Relaxed point defects in In2SiO5 (C2/c)

Each is one defect in a periodic cell, named by the atoms that it adds and removes. Nearby atoms may have rearranged, and its site needn't be the most stable one. Unless it was free, the lattice is the bulk crystal's, which may come from another functional.

In in place of one O atom (In25O59Si12, charge +5), loosely relaxed in r2SCAN+rVV10:
96
Lattice="-5.2587 0 8.8115 -6.8821 9.82 0.033 -6.8821 -9.82 0.033" pbc="T T T"
In -1.279 1.22 0.089
In -7.593 -1.606 0.176
In -7.617 5.037 0.295
O -2.905 -0.336 0.648
O -9.958 -3.8 0.69
O -10.463 2.667 0.686
O -7.698 7.13 0.937
O -7.662 0.562 1.047
O -9.501 -1.325 1.169
O -13.258 0.345 1.15
O -6.488 3.456 1.17
O -9.63 5.106 1.174
O -6.681 -3.166 1.329
In -2.856 -2.511 1.401
O -2.671 2.051 1.396
In -9.966 -5.74 1.472
In -9.651 0.75 1.543
Si -10.376 -2.58 1.696
O -11.976 -2.286 1.685
O -5.12 0.97 1.664
O -5.283 -5.517 1.835
Si -3.552 0.701 1.774
Si -10.57 3.917 1.787
O -4.53 -2.291 2.715
Si -6.143 3.907 2.71
O -11.502 -5.338 2.81
Si -6.105 -2.706 2.797
Si -12.953 0.689 2.757
O -11.377 1.097 2.796
O -7.144 5.15 3.031
In -13.611 -2.535 3.079
In -6.705 0.736 3.067
O -9.889 -2.895 3.214
O -13.975 1.899 3.173
O -9.931 3.458 3.192
O -6.963 -1.397 3.253
O -3.152 0.256 3.275
In -6.782 -5.852 3.415
O -8.802 7.147 3.388
O -8.933 -5.888 3.451
O -8.759 0.596 3.518
O -13.265 -0.553 3.756
O -6.399 2.74 3.795
O -6.438 -3.842 3.932
In -8.872 4.95 4.289
In -8.755 -1.505 4.377
In -8.986 -8.211 4.482
In -10.318 -4.553 4.457
In -10.222 8.128 4.544
In -10.228 1.631 4.575
O -12.496 -2.812 5.008
O -5.686 0.593 5.004
O -12.267 3.843 5.152
O -10.195 6.065 5.444
O -10.215 -0.502 5.455
O -15.882 -0.286 5.617
O -9.232 3.146 5.648
O -11.953 -5.212 5.679
O -9.133 -3.318 5.68
O -5.145 -1.866 5.687
O -12.075 1.327 5.687
O -14.474 2.63 5.682
In -12.265 -0.811 5.782
In -5.518 2.574 5.796
In -12.266 5.838 5.9
O -7.607 5.472 6.015
Si -12.925 -3.944 6.115
Si -6.039 -0.568 6.068
Si -12.872 2.655 6.063
O -10.262 -7.56 6.222
O -7.599 -0.945 6.223
O -7.231 2.014 7.018
O -13.906 -1.195 7.118
Si -15.433 -0.684 7.119
Si -8.726 2.676 7.107
Si -8.706 -3.76 7.18
O -14.07 5.409 7.212
In -9.233 5.838 7.408
In -9.364 -0.63 7.456
O -5.388 -0.099 7.542
In -15.29 3.129 7.489
O -9.674 -5.026 7.613
O -12.505 -3.523 7.632
O -16.446 -1.843 7.656
O -9.699 1.496 7.669
O -12.963 2.896 7.683
O -11.418 -0.569 7.896
O -11.367 5.882 7.885
O -15.6 0.629 8.103
O -8.989 -2.576 8.249
O -8.83 3.892 8.171
In -17.501 1.427 8.277
O -12.058 -6.908 8.474
In -11.425 7.956 8.642
In -11.545 1.568 8.713
In -11.433 -4.855 8.804

In in place of one O atom (In25O59Si12, charge +2, atomic moments summing to 0.8 μB), loosely relaxed in r2SCAN+rVV10:
96
Lattice="-5.2587 0 8.8115 -6.8821 9.82 0.033 -6.8821 -9.82 0.033" pbc="T T T"
In -5.96 -4.354 0.041
In -7.645 -1.447 0.142
In -1.3 0.813 0.072
In -7.585 4.937 0.145
In -6.175 -7.263 0.364
O -9.957 -3.832 0.643
O -2.996 -0.455 0.638
O -9.876 2.716 0.68
O -7.465 -5.596 1.024
O -7.661 0.602 1.002
O -7.603 7.051 0.991
O -6.455 3.479 1.198
O -6.464 -2.793 1.282
O -9.44 -1.391 1.289
O -2.685 1.947 1.345
O -9.443 5.174 1.261
In -9.594 -5.772 1.4
In -2.744 -2.527 1.425
O -13.46 -0.094 1.356
In -9.729 0.723 1.427
O -5.012 -5.645 1.676
Si -10.305 -2.694 1.74
O -5.139 0.901 1.691
Si -10.273 3.872 1.741
O -11.886 -2.34 1.767
Si -3.565 0.647 1.783
O -4.411 -2.166 2.733
O -11.441 1.064 2.697
Si -6.007 3.909 2.697
O -11.319 -5.515 2.78
Si -5.989 -2.531 2.82
Si -12.989 0.555 2.783
In -6.803 0.759 3.039
In -6.736 -5.748 3.132
In -13.553 -2.541 3.089
O -13.897 1.878 3.119
O -9.796 -3.13 3.219
O -3.046 0.194 3.239
O -9.841 3.471 3.246
O -6.939 5.148 3.188
O -6.955 -1.342 3.338
O -8.85 0.549 3.445
O -8.789 -6.003 3.504
O -8.728 7.113 3.463
O -6.383 2.716 3.742
O -6.309 -3.802 3.768
O -13.303 -0.555 3.914
In -8.848 -8.129 4.306
In -8.841 -1.608 4.324
In -8.75 4.938 4.324
In -10.239 1.632 4.537
In -10.247 -4.917 4.571
In -10.143 8.127 4.593
O -12.548 -2.753 5.037
O -5.838 0.543 5.044
O -12.614 3.848 5.061
O -10.263 -0.56 5.411
O -10.194 5.97 5.414
O -10.314 -7.147 5.518
O -5.182 -1.933 5.484
O -12.048 1.405 5.635
O -9.073 3.044 5.635
O -9.185 -3.445 5.68
O -16.042 -0.158 5.687
In -5.518 2.522 5.674
O -12.027 -5.184 5.807
In -12.32 -0.744 5.819
In -12.256 5.792 5.833
Si -6.11 -0.72 6.015
O -7.686 -1.096 6.146
O -14.542 2.279 6.078
Si -12.96 2.66 6.112
O -7.615 5.531 6.109
Si -12.933 -3.866 6.156
O -13.982 -0.969 7.147
O -7.032 2.182 7.146
Si -8.615 2.641 7.135
Si -8.67 -3.85 7.163
Si -15.56 -0.602 7.17
O -13.983 5.574 7.185
In -9.406 -0.744 7.409
In -9.283 5.783 7.441
O -5.567 -0.436 7.531
In -16.105 2.568 7.465
O -12.48 -3.279 7.611
O -16.436 -1.907 7.604
O -12.522 3.084 7.614
O -9.61 -5.109 7.652
O -9.517 1.384 7.656
O -11.365 5.938 7.85
O -11.422 -0.471 7.855
O -8.917 3.83 8.187
O -9.102 -2.699 8.271
O -15.899 0.552 8.259
In -11.443 1.626 8.709
In -11.342 7.992 8.735

In in place of one O atom (In25O59Si12, charge +4, atomic moments summing to 0.7 μB), loosely relaxed in r2SCAN+rVV10:
96
Lattice="-5.2587 0 8.8115 -6.8821 9.82 0.033 -6.8821 -9.82 0.033" pbc="T T T"
In -6.066 -4.466 0.039
In -7.633 -1.463 0.121
In -7.558 4.941 0.109
O -3.024 -0.494 0.615
O -9.972 -3.851 0.655
O -10.219 2.699 0.704
In -5.736 -7.454 0.768
O -7.374 -5.93 0.951
O -7.673 0.633 0.967
O -7.615 7.138 0.955
O -9.45 -1.388 1.221
O -13.501 0.28 1.245
O -6.471 3.468 1.155
O -9.394 5.136 1.207
O -6.566 -2.894 1.296
O -2.616 1.887 1.327
In -9.594 -5.811 1.366
In -2.771 -2.555 1.403
In -9.715 0.699 1.404
Si -10.334 -2.666 1.705
O -11.907 -2.232 1.704
O -5.133 0.936 1.662
O -5.003 -5.498 1.795
Si -3.574 0.613 1.754
Si -10.284 3.935 1.788
O -11.522 1.174 2.6
O -11.328 -5.555 2.74
O -4.453 -2.219 2.707
Si -6.022 3.893 2.654
Si -6.037 -2.554 2.805
Si -13.05 0.612 2.826
In -13.563 -2.575 3.046
In -6.819 0.764 3.002
O -6.937 5.144 3.145
In -6.784 -5.713 3.183
O -9.863 -3.082 3.204
O -3.082 0.17 3.218
O -13.925 1.919 3.213
O -9.771 3.448 3.228
O -6.967 -1.326 3.308
O -8.89 0.531 3.396
O -8.747 7.081 3.424
O -8.836 -5.986 3.458
O -6.416 2.716 3.708
O -6.407 -3.767 3.821
O -13.32 -0.589 3.826
In -8.908 -8.144 4.278
In -8.829 -1.632 4.327
In -8.733 4.941 4.331
In -10.289 -4.863 4.505
In -10.191 1.626 4.547
In -10.152 8.106 4.559
O -12.586 -2.748 5.022
O -5.88 0.568 5.018
O -12.543 3.853 5.028
O -10.257 -0.579 5.4
O -10.196 5.966 5.41
O -5.161 -1.91 5.515
O -12.036 1.38 5.541
O -10.319 -7.173 5.565
O -16.039 -0.167 5.641
In -5.537 2.54 5.627
O -8.991 3.01 5.621
O -9.214 -3.485 5.689
O -12.027 -5.184 5.767
In -12.32 -0.759 5.798
In -12.272 5.805 5.821
Si -6.11 -0.696 5.995
O -14.503 2.29 5.98
Si -12.915 2.65 6.049
Si -12.943 -3.875 6.137
O -7.617 5.501 6.109
O -7.671 -1.114 6.158
O -13.981 -0.899 7.145
Si -15.569 -0.578 7.133
Si -8.583 2.639 7.139
Si -8.705 -3.914 7.169
O -6.964 2.241 7.219
O -14.02 5.484 7.17
In -9.417 -0.801 7.396
In -15.993 2.606 7.35
In -9.28 5.79 7.431
O -5.543 -0.333 7.506
O -12.493 -3.304 7.6
O -16.421 -1.884 7.601
O -12.517 3.036 7.57
O -9.66 -5.185 7.676
O -9.441 1.349 7.651
O -11.417 -0.474 7.844
O -11.371 5.957 7.826
O -15.964 0.621 8.193
O -8.939 3.819 8.184
O -9.121 -2.76 8.27
In -11.415 1.618 8.675
In -11.358 8.004 8.652
In -6.67 0.823 8.78

In in place of one Si atom (In25O60Si11, charge -1), loosely relaxed in r2SCAN+rVV10:
96
Lattice="-5.2587 0 8.8115 -6.8821 9.82 0.033 -6.8821 -9.82 0.033" pbc="T T T"
In -7.574 -1.584 0.128
In -7.592 4.888 0.103
In -7.605 -8.13 0.17
O -9.638 2.532 0.282
O -10.007 -3.851 0.648
O -3.187 -0.585 0.668
O -7.728 -6.008 0.957
O -7.571 0.516 1.019
O -7.553 7.309 1.024
O -9.412 -1.404 1.219
O -6.6 -3.017 1.275
O -13.36 0.258 1.266
In -9.656 0.705 1.341
O -2.558 1.848 1.266
O -6.508 3.458 1.253
O -9.214 5.285 1.29
In -9.738 -5.831 1.438
In -2.746 -2.521 1.392
Si -10.312 -2.667 1.705
O -11.864 -2.215 1.71
Si -3.501 0.605 1.717
O -5.056 1.059 1.739
In -10.441 3.726 1.681
O -5.335 -5.266 1.773
O -11.334 1.289 2.648
Si -12.867 0.713 2.741
Si -6.058 3.91 2.747
O -11.361 -5.517 2.788
Si -6.064 -2.653 2.764
O -4.469 -2.332 2.759
In -13.558 -2.471 3.038
In -6.825 -5.766 3.09
In -6.74 0.766 3.063
O -9.838 -3.082 3.208
O -3.038 0.171 3.214
O -13.876 1.888 3.242
O -6.893 5.216 3.219
O -6.904 -1.346 3.264
O -8.812 0.473 3.418
O -9.488 3.294 3.384
O -8.836 -6.012 3.483
O -8.724 7.157 3.502
O -13.059 -0.518 3.776
O -6.387 2.737 3.823
O -6.517 -3.762 3.874
In -8.821 -8.18 4.312
In -8.776 -1.622 4.319
In -8.779 5.003 4.265
In -10.246 -4.94 4.569
In -10.129 1.627 4.564
In -10.229 8.12 4.56
O -12.653 3.845 5.041
O -12.682 -2.685 5.084
O -5.804 0.585 5.065
O -10.261 -7.136 5.424
O -10.207 -0.57 5.425
O -10.27 5.96 5.383
O -12.02 1.395 5.595
O -12.071 -5.142 5.685
O -9.217 -3.496 5.687
O -5.151 -1.86 5.668
O -16.021 -0.218 5.66
In -12.282 -0.718 5.818
In -5.454 2.545 5.822
O -9.266 3.088 5.821
In -12.339 5.819 5.817
Si -13.007 -3.88 6.129
O -7.655 -1.078 6.127
Si -6.099 -0.613 6.115
O -14.513 2.195 6.096
Si -12.945 2.64 6.089
O -7.685 5.489 6.108
O -14.019 5.477 7.134
Si -8.705 -3.926 7.175
O -13.987 -0.962 7.179
Si -15.58 -0.657 7.161
O -7.129 2.261 7.177
Si -8.711 2.621 7.242
In -16.219 2.477 7.444
In -9.382 5.727 7.437
In -9.339 -0.774 7.461
O -12.538 -3.452 7.628
O -16.457 -1.97 7.572
O -5.631 -0.164 7.604
O -12.414 3.067 7.566
O -9.61 -5.18 7.697
O -9.562 1.329 7.738
O -11.406 -0.567 7.83
O -11.409 -7.105 7.876
O -11.439 5.972 7.856
O -9.016 -2.724 8.212
O -16.091 0.44 8.24
O -9.084 3.793 8.303
In -11.522 -4.935 8.729
In -11.442 1.608 8.741
In -11.366 8.217 8.702
